Relaxed surfaces of LaPtGa (Pnma)

Miller indices refer to the conventional cell with roughly a = 7.4 Å, b = 4.6 Å, c = 7.9 Å. A slab's termination, or an adsorbate's site, needn't be the most stable one. Unless it was free, the lattice is the bulk crystal's, which may come from another functional.

A (101) slab (8 Ga, 8 La and 8 Pt atoms), relaxed in RPBE:
24
Lattice="4.5909 0 0 0 10.8596 0 0 0 24.5929" pbc="T T F"
La 1.148 4.616 8.045
La 3.443 9.929 7.979
Ga 3.443 2.406 8.239
Pt 1.148 7.795 8.367
Pt 1.148 1.248 8.901
Ga 3.443 6.843 8.85
Pt 3.443 4.524 10.125
Ga 1.148 9.733 10.159
Ga 1.148 3.35 10.928
La 3.443 1.082 11.139
La 1.148 6.705 11.295
Pt 3.443 8.916 11.307
Pt 1.148 1.944 13.286
La 3.443 4.154 13.297
La 1.148 9.777 13.454
Ga 3.443 7.51 13.665
Ga 3.443 1.127 14.434
Pt 1.148 6.336 14.468
Ga 1.148 4.016 15.742
Pt 3.443 9.612 15.692
Pt 3.443 3.065 16.226
Ga 1.148 8.453 16.354
La 3.443 6.244 16.548
La 1.148 0.931 16.613

A (101) slab with H added as an adsorbate (16 Ga, 1 H, 16 La and 16 Pt atoms), relaxed in RPBE with the first 28 atoms held:
49
Lattice="9.1818 0 0 0 10.8596 0 0 0 24.5929" pbc="T T F"
La 3.443 9.929 6.729
La 8.034 9.929 6.729
La 1.148 4.616 6.795
La 5.739 4.616 6.795
Ga 3.443 2.406 6.989
Ga 8.034 2.406 6.989
Pt 1.148 7.795 7.117
Pt 5.739 7.795 7.117
Ga 3.443 6.843 7.6
Ga 8.034 6.843 7.6
Pt 1.148 1.248 7.651
Pt 5.739 1.248 7.651
Pt 3.443 4.524 8.875
Pt 8.034 4.524 8.875
Ga 1.148 9.733 8.909
Ga 5.739 9.733 8.909
Ga 1.148 3.35 9.678
Ga 5.739 3.35 9.678
La 3.443 1.082 9.889
La 8.034 1.082 9.889
La 1.148 6.705 10.045
La 5.739 6.705 10.045
Pt 3.443 8.916 10.057
Pt 8.034 8.916 10.057
Pt 1.148 1.944 12.036
Pt 5.739 1.944 12.036
La 3.443 4.154 12.047
La 8.034 4.154 12.047
La 1.142 9.788 12.202
La 5.744 9.788 12.202
Ga 3.443 7.508 12.413
Ga 8.034 7.499 12.433
Ga 3.443 1.107 13.196
Ga 8.034 1.172 13.208
Pt 1.152 6.299 13.199
Pt 5.734 6.299 13.199
Ga 1.102 3.944 14.429
Ga 5.784 3.944 14.429
Pt 3.443 9.552 14.394
Pt 8.034 9.579 14.391
Pt 3.443 3.025 14.956
Ga 1.13 8.388 15.058
Ga 5.757 8.388 15.058
Pt 8.034 3.007 15.233
La 8.034 6.112 15.314
La 3.443 6.17 15.27
La 1.109 0.894 15.419
La 5.777 0.894 15.419
H 8.034 1.927 16.588

A (101) slab with H added as an adsorbate (16 Ga, 1 H, 16 La and 16 Pt atoms), relaxed in RPBE with the first 28 atoms held:
49
Lattice="9.1818 0 0 0 10.8596 0 0 0 24.5929" pbc="T T F"
La 3.443 9.929 6.729
La 8.034 9.929 6.729
La 1.148 4.616 6.795
La 5.739 4.616 6.795
Ga 3.443 2.406 6.989
Ga 8.034 2.406 6.989
Pt 1.148 7.795 7.117
Pt 5.739 7.795 7.117
Ga 3.443 6.843 7.6
Ga 8.034 6.843 7.6
Pt 1.148 1.248 7.651
Pt 5.739 1.248 7.651
Pt 3.443 4.524 8.875
Pt 8.034 4.524 8.875
Ga 1.148 9.733 8.909
Ga 5.739 9.733 8.909
Ga 1.148 3.35 9.678
Ga 5.739 3.35 9.678
La 3.443 1.082 9.889
La 8.034 1.082 9.889
La 1.148 6.705 10.045
La 5.739 6.705 10.045
Pt 3.443 8.916 10.057
Pt 8.034 8.916 10.057
Pt 1.148 1.944 12.036
Pt 5.739 1.944 12.036
La 3.443 4.154 12.047
La 8.034 4.154 12.047
La 5.739 9.787 12.204
La 1.148 9.727 12.287
Ga 3.465 7.507 12.382
Ga 8.012 7.507 12.382
Ga 3.433 1.122 13.193
Ga 8.045 1.122 13.193
Pt 1.148 6.422 13.156
Pt 5.739 6.352 13.209
Ga 1.148 4.114 14.454
Pt 3.461 9.61 14.507
Pt 8.016 9.61 14.507
Ga 5.739 4.123 14.584
Pt 3.44 3.126 14.931
Pt 8.037 3.126 14.931
Ga 5.739 8.456 15.101
La 5.739 0.953 15.331
La 3.355 6.362 15.315
La 8.122 6.362 15.315
Ga 1.148 8.729 15.289
La 1.148 1.112 15.388
H 1.148 7.268 16.286
